Relaxed structures from a DFT study of an O vacancy near the interface of SiO2 on GaN(1-100)

They can include metastable forms and reference structures, such as a clean host or a free molecule. Learned potentials proposed many of the starting structures, and made any amorphous part.

A periodic cell (Ga80H4N80O69Si35, charge +2), relaxed in r2SCAN:
268
Lattice="12.7344 0 0 0 10.3688 0 -0.7418 0.9081 25.2844" pbc="T T T"
N 10.893 4.717 0.409
Ga 10.905 2.74 0.597
N 4.572 4.855 0.622
Ga 1.385 8.05 0.626
N 10.843 9.904 0.636
N 1.463 10.038 0.588
Ga 1.401 2.801 0.682
N 7.708 4.62 0.698
N 1.393 4.754 0.667
Ga 10.924 7.947 0.654
Ga 7.737 8.029 0.693
Ga 4.589 2.889 0.804
Ga 4.545 8.078 0.815
N 4.62 10.03 0.816
N 7.694 10.003 0.886
Ga 7.731 2.703 0.956
Ga 12.517 0.245 1.499
Ga 12.483 5.429 1.481
N 12.509 2.194 1.566
Ga 9.339 5.374 1.559
Ga 2.959 5.484 1.603
N 9.336 7.32 1.623
N 12.538 7.382 1.583
Ga 9.342 0.219 1.728
Ga 2.982 0.291 1.695
N 2.978 2.241 1.677
N 9.405 2.163 1.721
Ga 6.164 5.437 1.671
N 2.918 7.427 1.668
N 6.158 7.38 1.678
Ga 6.144 0.275 1.839
N 6.107 2.214 1.827
N 12.498 4.786 3.347
Ga 12.506 2.823 3.415
N 2.965 4.81 3.432
N 9.342 4.774 3.416
Ga 12.522 8.008 3.428
N 12.521 9.971 3.366
Ga 9.368 2.822 3.524
Ga 2.96 2.855 3.504
N 6.146 4.801 3.494
Ga 2.935 8.026 3.506
Ga 6.154 8.002 3.527
Ga 9.344 7.972 3.47
N 9.344 9.929 3.521
N 2.96 9.982 3.493
Ga 6.143 2.852 3.61
N 6.143 9.95 3.604
Ga 1.345 5.427 4.343
Ga 10.94 5.418 4.35
Ga 1.345 0.248 4.37
Ga 10.957 0.221 4.38
N 1.35 2.203 4.373
N 7.77 2.185 4.441
N 10.957 2.177 4.406
Ga 4.539 5.442 4.405
Ga 7.763 5.421 4.395
N 1.348 7.378 4.408
N 4.534 7.386 4.42
N 7.756 7.364 4.417
N 10.95 7.366 4.386
Ga 4.533 0.246 4.457
Ga 7.763 0.226 4.455
N 4.53 2.2 4.452
Ga 1.353 2.829 6.215
Ga 10.934 2.822 6.235
N 1.355 4.785 6.191
N 4.55 4.788 6.238
N 7.755 4.777 6.23
N 10.928 4.778 6.198
Ga 1.36 8.011 6.248
Ga 10.946 8.002 6.233
N 1.358 9.966 6.208
N 10.941 9.955 6.219
Ga 4.544 2.835 6.271
Ga 7.76 2.824 6.269
Ga 4.537 8.011 6.265
Ga 7.75 8.003 6.258
N 4.537 9.961 6.27
N 7.75 9.954 6.274
N 2.941 2.186 7.14
Ga 2.942 5.424 7.135
Ga 6.157 5.418 7.147
Ga 12.508 5.418 7.145
N 6.155 2.186 7.158
N 9.35 2.182 7.179
N 12.512 2.183 7.154
Ga 9.349 5.412 7.152
N -0.209 7.369 7.201
N 2.943 7.375 7.197
N 6.139 7.368 7.164
N 9.356 7.363 7.155
Ga 2.938 10.601 7.156
Ga 6.142 10.598 7.159
Ga 9.354 10.596 7.154
Ga 12.518 10.597 7.152
Ga -0.234 2.824 8.976
Ga 2.949 2.826 8.958
Ga 6.159 2.826 8.983
Ga 9.335 2.82 9.015
N -0.234 4.781 8.993
N 2.945 4.783 8.973
N 6.162 4.779 8.989
N 9.343 4.77 8.997
Ga -0.197 8.006 9.049
Ga 2.944 8.014 9.048
Ga 6.133 8.004 8.999
Ga 9.357 8.004 8.983
N -0.219 9.953 8.987
N 2.943 9.957 8.987
N 6.134 9.952 8.984
N 9.341 9.958 8.989
N 1.36 2.165 9.858
N 4.555 2.17 9.856
N 7.732 2.193 9.947
N 10.925 2.187 9.943
Ga 1.358 5.442 9.899
Ga 4.553 5.426 9.868
Ga 7.758 5.392 9.929
Ga 10.915 5.399 9.949
N 7.751 7.344 9.863
Ga 1.365 10.57 9.924
Ga 4.538 10.58 9.897
Ga 7.727 10.606 9.871
Ga 10.932 10.597 9.903
N 4.538 7.376 9.976
N 10.938 7.352 9.95
N 1.387 7.386 10.074
Ga 4.545 2.833 11.642
Ga 1.37 2.857 11.627
Ga 7.756 8.012 11.644
N 1.347 4.819 11.717
N 4.561 4.789 11.681
N 4.513 9.944 11.727
N 10.93 9.94 11.725
N 7.707 9.957 11.679
Ga 7.71 2.816 11.797
Ga 10.93 2.834 11.773
N 7.775 4.758 11.797
N 10.89 4.782 11.816
Ga 4.565 8.01 11.825
Ga 10.931 7.992 11.762
N 1.368 9.926 11.756
Ga 1.384 8.006 11.985
N 2.949 2.229 12.522
N -0.169 2.14 12.62
N 9.328 2.13 12.644
Ga 2.972 5.389 12.628
N 6.229 7.314 12.625
Ga 9.31 10.565 12.594
N 6.079 2.121 12.708
Ga -0.227 5.364 12.739
Ga 6.143 5.352 12.657
N 9.301 7.395 12.663
Ga -0.22 10.537 12.683
Ga 6.118 10.524 12.655
Ga 2.943 10.612 12.703
Ga 9.321 5.414 12.813
N -0.26 7.318 12.903
N 3.081 7.348 13.092
H 9.354 2.414 13.625
Si 0.054 2.772 14.232
Si 2.91 2.869 14.157
O 6.042 4.377 14.212
O 2.93 4.459 14.162
O 6.063 9.529 14.204
O 9.152 9.757 14.199
H 2.838 10.319 14.185
Si 5.763 2.808 14.3
O -0.192 4.352 14.261
Si 6.351 7.956 14.257
Si 9.197 8.161 14.26
O -0.273 9.62 14.274
Si 12.119 8.074 14.489
O 9.35 4.961 14.616
O 1.522 2.326 14.795
O 4.285 2.353 14.842
Si 3.594 7.453 14.823
O 7.804 7.592 14.912
O 5.176 7.093 14.983
O 10.585 7.72 14.952
O 11.692 1.95 15.096
O 6.687 2.047 15.383
O 3.589 8.918 15.614
O 2.806 6.467 15.849
O 0.155 7.41 15.75
Si 9.316 4.673 16.185
Si 11.454 2.371 16.618
O 7.885 4.01 16.648
Si 7.422 2.488 16.711
O 10.393 3.557 16.652
O 8.498 1.342 16.925
Si 3.8 9.19 17.176
O 0.102 2.873 17.294
O 9.52 5.862 17.264
Si 0.041 7.646 17.347
O 10.979 1.092 17.506
Si 2.714 6.48 17.458
O 0.361 9.224 17.562
O 2.783 10.349 17.64
O 5.27 9.599 17.928
O 1.198 6.675 17.962
O 3.615 7.763 17.951
Si 9.5 1.05 18.136
O 6.509 2.402 18.112
O 11.411 7.346 18.142
O 3.351 5.186 18.198
Si 1.397 10.053 18.455
Si 10.09 6.54 18.602
O 9.111 9.999 18.737
Si 0.398 2.57 18.847
O 0.815 1.033 19.066
O 4.207 2.94 19.127
O 8.883 7.497 19.138
O 9.357 2.206 19.27
Si 5.755 3.066 19.287
O 1.619 3.491 19.294
Si 3.049 4.11 19.358
Si 5.51 9.275 19.464
O 1.814 9.066 19.646
O 11.88 2.982 19.751
Si 8.652 8.919 19.809
O 10.452 5.639 19.92
O 6.975 9.096 19.99
Si 10.523 2.414 20.4
O 4.323 9.412 20.493
O 6.418 3.636 20.578
O 3.201 7.152 20.791
Si 2.802 8.699 20.824
O 10.85 0.933 20.926
O 3.333 4.591 20.852
O 8.186 5.472 21.136
O 5.505 6.002 21.179
O 9.421 9.125 21.206
Si 9.788 5.135 21.323
O 9.975 3.525 21.428
Si 3.897 5.922 21.543
Si 6.724 4.987 21.55
O 12.05 9.008 21.76
Si 10.719 9.948 21.805
O 2.039 9.091 22.151
O 10.384 5.782 22.7
Si 0.552 9.29 22.818
O 6.651 4.703 23.119
O 3.482 5.863 23.09
O 0.328 10.883 23.095
O 10.531 10.462 23.303
O 2.636 0.899 23.819
O 8.207 11.079 23.799
O 8.273 6.549 23.891
O 5.43 11.113 23.86
Si 9.881 6.471 24.111
O 5.633 6.822 24.101
O 0.523 8.426 24.164
Si 9.737 1.064 24.293
Si 1.102 1.298 24.261
O 10.087 2.628 24.348
Si 6.894 5.853 24.272
O 10.396 7.954 24.346
O 0.79 2.861 24.353
Si 4.044 6.658 24.391
Si 6.86 1.204 24.541
Si 4.028 1.323 24.499
O 4.064 2.921 24.529
O 3.493 8.142 24.505
H 7.062 8.724 24.468
O 6.954 2.782 24.648
H 0.679 6.007 24.988

A periodic cell (Ga80H4N80O69Si35, charge +1, net moment 1 μB), relaxed in r2SCAN:
268
Lattice="12.7344 0 0 0 10.3688 0 -0.7418 0.9081 25.2844" pbc="T T T"
N 10.898 4.717 0.416
Ga 10.903 2.742 0.598
N 4.573 4.85 0.62
Ga 1.389 8.054 0.613
N 10.846 9.903 0.64
N 1.46 10.044 0.595
Ga 1.401 2.806 0.692
N 7.715 4.62 0.703
N 1.394 4.757 0.67
Ga 10.929 7.947 0.654
Ga 7.736 8.02 0.698
Ga 4.591 2.889 0.804
Ga 4.549 8.071 0.808
N 4.619 10.024 0.825
N 7.693 9.988 0.902
Ga 7.73 2.704 0.952
Ga 12.515 0.246 1.499
Ga 12.483 5.432 1.479
N 12.507 2.195 1.572
Ga 9.341 5.371 1.555
Ga 2.965 5.485 1.597
N 9.341 7.318 1.625
N 12.546 7.385 1.585
Ga 9.342 0.217 1.727
Ga 2.982 0.29 1.696
N 2.979 2.24 1.682
N 9.403 2.162 1.725
Ga 6.167 5.431 1.662
N 2.918 7.427 1.666
N 6.156 7.373 1.683
Ga 6.144 0.272 1.841
N 6.108 2.212 1.833
N 12.498 4.788 3.35
Ga 12.504 2.825 3.417
N 2.965 4.812 3.432
N 9.343 4.775 3.419
Ga 12.524 8.01 3.426
N 12.52 9.973 3.371
Ga 9.366 2.823 3.524
Ga 2.961 2.856 3.505
N 6.146 4.801 3.494
Ga 2.934 8.026 3.502
Ga 6.152 8 3.525
Ga 9.344 7.972 3.468
N 9.344 9.929 3.524
N 2.958 9.982 3.497
Ga 6.142 2.852 3.611
N 6.141 9.949 3.609
Ga 1.345 5.428 4.341
Ga 10.939 5.419 4.35
Ga 1.344 0.249 4.371
Ga 10.955 0.222 4.381
N 1.349 2.205 4.377
N 7.769 2.184 4.445
N 10.956 2.178 4.41
Ga 4.54 5.442 4.403
Ga 7.762 5.42 4.393
N 1.348 7.379 4.409
N 4.532 7.386 4.42
N 7.756 7.364 4.418
N 10.95 7.368 4.387
Ga 4.531 0.246 4.458
Ga 7.762 0.226 4.455
N 4.529 2.2 4.456
Ga 1.351 2.83 6.217
Ga 10.93 2.824 6.237
N 1.352 4.786 6.192
N 4.548 4.789 6.238
N 7.752 4.778 6.231
N 10.925 4.779 6.199
Ga 1.358 8.013 6.247
Ga 10.943 8.003 6.232
N 1.354 9.968 6.21
N 10.938 9.956 6.221
Ga 4.542 2.836 6.273
Ga 7.758 2.824 6.27
Ga 4.535 8.012 6.264
Ga 7.748 8.003 6.257
N 4.533 9.961 6.272
N 7.747 9.954 6.275
N 2.938 2.188 7.143
Ga 2.94 5.425 7.136
Ga 6.155 5.418 7.149
Ga 12.504 5.419 7.146
N 6.152 2.186 7.161
N 9.347 2.183 7.182
N 12.508 2.184 7.155
Ga 9.345 5.412 7.154
N -0.212 7.37 7.2
N 2.939 7.376 7.196
N 6.137 7.368 7.163
N 9.353 7.363 7.155
Ga 2.934 10.602 7.158
Ga 6.139 10.598 7.16
Ga 9.351 10.596 7.156
Ga 12.514 10.598 7.154
Ga -0.24 2.825 8.979
Ga 2.947 2.826 8.963
Ga 6.155 2.826 8.988
Ga 9.33 2.82 9.02
N -0.24 4.782 8.992
N 2.942 4.783 8.971
N 6.16 4.778 8.989
N 9.338 4.77 8.998
Ga 2.939 8.014 9.048
Ga 6.129 8.002 8.999
Ga 9.351 8.003 8.985
N -0.226 9.954 8.987
N 2.937 9.958 8.987
N 6.129 9.951 8.982
N 9.335 9.958 8.989
Ga -0.202 8.006 9.05
N 1.355 2.166 9.856
N 4.553 2.17 9.859
N 10.92 2.188 9.945
Ga 1.354 5.443 9.897
Ga 4.55 5.424 9.87
Ga 7.754 5.389 9.937
N 7.746 7.341 9.861
N 10.932 7.352 9.95
Ga 1.358 10.571 9.925
Ga 4.533 10.58 9.9
Ga 7.72 10.605 9.874
Ga 10.926 10.597 9.907
N 7.728 2.192 9.952
Ga 10.909 5.399 9.954
N 4.533 7.374 9.97
N 1.38 7.387 10.07
Ga 1.365 2.857 11.628
Ga 7.746 8.006 11.646
Ga 4.547 2.827 11.653
N 1.341 4.819 11.71
N 4.558 4.784 11.678
N 4.507 9.941 11.724
N 10.921 9.94 11.724
N 7.699 9.952 11.676
Ga 7.702 2.812 11.809
Ga 10.924 2.835 11.779
N 7.77 4.753 11.801
N 10.882 4.783 11.818
Ga 4.556 8.006 11.822
Ga 10.921 7.991 11.766
N 1.358 9.926 11.752
Ga 1.379 8.006 11.986
N 2.944 2.224 12.515
N -0.175 2.143 12.617
N 9.323 2.127 12.648
Ga 2.966 5.388 12.624
N 6.218 7.304 12.616
Ga 9.3 10.563 12.596
N 6.078 2.113 12.717
Ga 6.135 5.341 12.668
Ga -0.231 5.37 12.735
N 9.29 7.39 12.66
Ga -0.228 10.54 12.685
Ga 6.111 10.52 12.661
Ga 2.936 10.61 12.701
Ga 9.313 5.407 12.835
N -0.272 7.322 12.897
N 3.066 7.349 13.069
H 9.348 2.405 13.632
Si 0.051 2.781 14.23
Si 2.909 2.863 14.156
O 6.043 4.359 14.213
O 2.932 4.452 14.151
O 6.047 9.514 14.195
O 9.126 9.751 14.194
H 2.824 10.31 14.18
Si 5.77 2.789 14.33
O -0.175 4.363 14.251
Si 6.329 7.941 14.254
Si 9.176 8.156 14.258
O -0.289 9.621 14.27
Si 12.102 8.075 14.491
O 9.351 4.958 14.628
O 1.517 2.32 14.782
O 4.277 2.338 14.832
Si 3.568 7.454 14.813
O 7.784 7.579 14.902
O 10.566 7.721 14.943
O 5.148 7.071 14.956
O 11.678 1.981 15.091
O 6.672 2.016 15.408
O 3.584 8.916 15.59
O 0.126 7.401 15.743
O 2.742 6.474 15.798
Si 9.292 4.653 16.205
Si 11.475 2.398 16.628
O 7.889 3.946 16.627
O 10.444 3.611 16.674
Si 7.382 2.434 16.779
O 8.534 1.331 16.897
Si 3.767 9.164 17.167
O 0.145 2.853 17.287
O 9.433 5.862 17.279
Si 0.001 7.607 17.348
Si 2.667 6.44 17.418
O 11.006 1.102 17.483
O 0.335 9.173 17.587
O 2.738 10.318 17.616
O 1.148 6.619 17.937
O 3.553 7.732 17.908
O 5.239 9.583 17.886
Si 9.527 1.064 18.116
O 3.291 5.124 18.084
O 11.353 7.324 18.112
O 6.53 2.304 18.169
Si 1.38 10.003 18.467
Si 10.026 6.546 18.606
O 9.189 10.006 18.73
Si 0.453 2.527 18.84
O 0.753 0.962 19.072
O 9.42 2.227 19.245
O 4.349 3.036 19.24
Si 5.924 3.451 19.159
O 8.84 7.526 19.156
O 1.741 3.334 19.264
Si 3.123 4.085 19.317
Si 5.52 9.485 19.443
O 1.848 9.021 19.648
O 11.945 2.992 19.744
Si 8.646 8.968 19.801
O 10.426 5.661 19.922
O 6.981 9.244 19.961
Si 10.576 2.434 20.379
O 4.318 9.657 20.452
O 6.534 3.457 20.696
O 3.146 4.788 20.759
Si 2.882 8.81 20.835
O 10.882 0.956 20.932
O 3.47 7.337 20.896
O 8.195 5.45 21.192
O 5.525 5.839 21.228
O 9.421 9.156 21.203
Si 9.785 5.133 21.33
O 10.04 3.532 21.426
Si 3.928 5.939 21.532
Si 6.757 4.823 21.57
O 12.06 9.029 21.756
Si 10.726 9.969 21.792
O 2.057 9.18 22.138
O 10.392 5.781 22.714
Si 0.567 9.324 22.8
O 3.477 5.846 23.084
O 0.316 10.91 23.104
O 6.73 4.67 23.177
O 10.531 10.463 23.301
O 2.629 0.903 23.838
O 8.207 11.055 23.816
O 8.284 6.602 23.934
O 5.424 11.085 23.879
Si 9.892 6.479 24.111
O 5.638 6.809 24.103
O 0.551 8.451 24.147
Si 9.736 1.059 24.291
Si 1.098 1.312 24.267
Si 6.915 5.856 24.265
O 10.079 2.624 24.356
O 0.791 2.874 24.365
Si 4.047 6.642 24.371
O 10.438 7.95 24.36
Si 6.857 1.178 24.549
Si 4.029 1.316 24.503
O 4.072 2.913 24.538
O 3.499 8.13 24.506
H 7.039 8.727 24.473
O 6.947 2.75 24.67
H 0.681 6 24.987

A periodic cell (Ga80H4N80O69Si35, charge +2), relaxed in r2SCAN:
268
Lattice="12.7344 0 0 0 10.3688 0 -0.7418 0.9081 25.2844" pbc="T T T"
N 10.906 4.719 0.42
Ga 10.916 2.741 0.603
N 4.587 4.855 0.602
Ga 1.4 8.058 0.627
N 1.474 10.048 0.592
Ga 1.411 2.809 0.692
N 7.722 4.63 0.705
N 1.404 4.761 0.669
Ga 7.749 8.023 0.705
Ga 10.94 7.951 0.665
N 10.855 9.906 0.65
Ga 4.603 2.891 0.802
Ga 4.561 8.077 0.809
N 4.633 10.031 0.819
N 7.706 9.992 0.898
Ga 7.743 2.707 0.956
Ga 12.529 0.25 1.507
Ga 12.497 5.434 1.489
N 12.52 2.198 1.572
Ga 9.354 5.376 1.57
Ga 2.975 5.488 1.597
N 9.352 7.321 1.629
N 12.557 7.388 1.588
Ga 9.352 0.222 1.737
Ga 2.995 0.295 1.699
N 2.993 2.245 1.678
N 9.414 2.167 1.726
Ga 6.171 5.438 1.671
N 2.934 7.43 1.664
N 6.166 7.378 1.682
Ga 6.157 0.276 1.843
N 6.12 2.217 1.829
Ga 12.515 2.828 3.421
N 2.978 4.815 3.428
N 9.353 4.777 3.424
N 12.509 4.79 3.352
Ga 12.535 8.013 3.433
N 12.532 9.976 3.373
Ga 9.378 2.825 3.53
Ga 2.972 2.859 3.506
N 6.155 4.803 3.494
Ga 2.947 8.028 3.505
Ga 6.163 8.004 3.53
Ga 9.355 7.976 3.476
N 9.354 9.932 3.528
N 2.97 9.985 3.495
Ga 6.153 2.854 3.613
N 6.152 9.952 3.608
Ga 1.357 5.431 4.344
Ga 10.967 0.225 4.386
Ga 1.356 0.252 4.374
N 1.362 2.207 4.376
N 7.779 2.188 4.445
N 10.967 2.181 4.411
Ga 4.549 5.445 4.406
Ga 7.772 5.424 4.397
Ga 10.951 5.421 4.356
N 1.361 7.381 4.409
N 4.544 7.389 4.421
N 7.766 7.366 4.419
N 10.962 7.37 4.389
Ga 4.543 0.249 4.461
Ga 7.773 0.229 4.46
N 4.54 2.203 4.455
Ga 1.362 2.833 6.218
Ga 10.942 2.826 6.24
N 1.362 4.789 6.192
N 4.558 4.792 6.239
N 7.762 4.78 6.233
N 10.936 4.781 6.202
Ga 1.369 8.015 6.249
Ga 10.954 8.006 6.237
N 1.365 9.97 6.211
N 10.949 9.959 6.223
Ga 4.552 2.838 6.274
Ga 7.768 2.827 6.273
Ga 4.545 8.015 6.266
Ga 7.759 8.006 6.26
N 4.544 9.964 6.273
N 7.758 9.957 6.277
N 2.948 2.19 7.143
Ga 2.949 5.428 7.137
Ga 6.165 5.421 7.149
Ga 12.515 5.421 7.149
N 6.162 2.189 7.161
N 9.358 2.186 7.184
N 12.52 2.187 7.157
Ga 9.356 5.415 7.156
N -0.201 7.373 7.203
N 2.95 7.379 7.197
N 6.148 7.371 7.163
N 9.364 7.366 7.158
Ga -0.209 10.601 7.156
Ga 2.945 10.605 7.159
Ga 6.149 10.602 7.161
Ga 9.362 10.599 7.159
Ga -0.23 2.828 8.98
Ga 2.954 2.83 8.961
Ga 6.165 2.83 8.986
Ga 9.341 2.823 9.02
N -0.231 4.785 8.996
N 2.95 4.787 8.974
N 6.169 4.782 8.991
N 9.349 4.773 9.001
Ga 2.948 8.018 9.047
Ga 6.141 8.007 8.997
Ga 9.363 8.007 8.986
N -0.215 9.957 8.99
N 2.947 9.962 8.989
N 6.14 9.956 8.984
N 9.346 9.961 8.992
Ga -0.192 8.009 9.051
N 1.365 2.169 9.861
N 4.561 2.175 9.857
N 10.931 2.191 9.948
Ga 1.362 5.445 9.901
Ga 4.559 5.429 9.866
Ga 7.764 5.395 9.934
N 7.757 7.346 9.863
Ga 1.368 10.575 9.926
Ga 4.543 10.585 9.896
Ga 7.732 10.61 9.874
Ga 10.937 10.6 9.909
N 7.737 2.196 9.951
Ga 10.919 5.402 9.957
N 4.545 7.378 9.966
N 10.943 7.355 9.955
N 1.39 7.39 10.072
Ga 4.548 2.834 11.645
Ga 1.371 2.86 11.631
Ga 7.76 8.014 11.644
N 1.348 4.823 11.719
N 4.565 4.79 11.678
N 4.518 9.949 11.723
N 10.932 9.942 11.729
N 7.71 9.96 11.68
Ga 7.714 2.819 11.801
Ga 10.933 2.838 11.779
N 7.78 4.76 11.803
N 10.891 4.786 11.826
Ga 4.57 8.016 11.809
Ga 10.933 7.994 11.768
N 1.367 9.931 11.756
Ga 1.385 8.011 11.981
N 2.951 2.227 12.522
N -0.167 2.145 12.627
N 9.331 2.133 12.649
Ga 2.975 5.393 12.623
N 6.23 7.317 12.617
Ga 9.312 10.568 12.597
N 6.084 2.123 12.713
Ga -0.223 5.369 12.747
Ga 6.144 5.355 12.657
N 9.3 7.395 12.667
Ga -0.219 10.542 12.688
Ga 6.121 10.526 12.656
Ga 2.946 10.612 12.7
Ga 9.322 5.412 12.832
N -0.259 7.323 12.91
N 3.083 7.363 13.057
H 9.355 2.417 13.63
Si 0.055 2.777 14.24
Si 2.913 2.868 14.157
O 6.044 4.382 14.212
O 2.939 4.457 14.153
O 6.06 9.527 14.201
O 9.141 9.761 14.203
H 2.84 10.314 14.182
Si 5.765 2.814 14.304
O -0.188 4.358 14.269
Si 6.345 7.953 14.251
Si 9.188 8.165 14.261
O -0.279 9.627 14.28
Si 12.11 8.081 14.496
O 9.343 4.948 14.638
O 1.525 2.332 14.8
O 4.288 2.352 14.841
Si 3.586 7.476 14.783
O 7.796 7.589 14.91
O 5.16 7.084 14.959
O 10.574 7.723 14.953
O 11.691 1.955 15.101
O 6.687 2.068 15.399
O 3.607 8.92 15.608
O 2.734 6.491 15.745
O 0.129 7.419 15.763
Si 9.316 4.661 16.21
Si 11.443 2.342 16.633
O 10.4 3.548 16.676
O 7.885 4.011 16.695
Si 7.353 2.514 16.762
O 8.367 1.333 17.061
Si 3.808 9.121 17.184
O 0.103 2.775 17.33
O 9.514 5.856 17.286
Si 2.673 6.418 17.35
Si 0.031 7.602 17.365
O 10.91 1.056 17.473
O 0.408 9.152 17.642
O 2.814 10.296 17.666
O 1.171 6.576 17.921
O 3.575 7.674 17.896
O 5.283 9.491 17.947
O 3.301 5.062 17.977
O 6.334 2.504 18.102
Si 9.468 1.052 18.181
O 11.397 7.338 18.164
Si 1.456 9.974 18.518
Si 10.076 6.537 18.626
O 9.121 10.003 18.812
Si 0.439 2.479 18.877
O 0.827 0.936 19.128
O 8.867 7.493 19.172
O 9.395 2.227 19.299
O 1.705 3.352 19.284
Si 2.987 4.242 19.326
Si 5.811 3.108 19.43
O 4.268 3.215 19.531
Si 5.523 9.405 19.512
O 1.955 8.986 19.69
O 11.942 2.933 19.793
O 10.457 5.634 19.937
Si 8.649 8.911 19.862
O 6.971 9.136 20.054
Si 10.564 2.402 20.431
O 4.343 9.875 20.465
O 2.933 5.155 20.632
O 6.686 3.394 20.699
Si 2.984 8.912 20.901
O 10.845 0.912 20.95
O 3.84 7.553 20.992
O 5.483 5.62 21.103
O 8.213 5.433 21.181
Si 9.821 5.124 21.349
O 9.439 9.087 21.253
O 10.04 3.52 21.462
Si 3.947 6.032 21.51
Si 6.801 4.815 21.606
O 12.086 9.015 21.769
Si 10.736 9.929 21.831
O 2.088 9.168 22.174
O 10.413 5.784 22.721
Si 0.584 9.32 22.821
O 3.497 5.872 23.045
O 0.338 10.909 23.1
O 6.722 4.667 23.185
O 10.555 10.449 23.329
O 2.647 0.918 23.828
O 8.224 11.061 23.809
O 8.299 6.577 23.905
O 5.442 11.102 23.866
Si 9.906 6.478 24.125
O 5.651 6.802 24.053
O 0.565 8.445 24.16
Si 9.751 1.058 24.305
Si 1.113 1.316 24.269
Si 6.927 5.866 24.284
O 10.095 2.624 24.356
O 0.804 2.879 24.36
Si 4.062 6.651 24.365
O 10.435 7.955 24.361
Si 4.045 1.325 24.505
O 4.092 2.924 24.528
O 3.525 8.14 24.496
H 7.052 8.713 24.48
Si 6.875 1.183 24.551
O 6.971 2.757 24.665
H 0.686 6.007 24.988
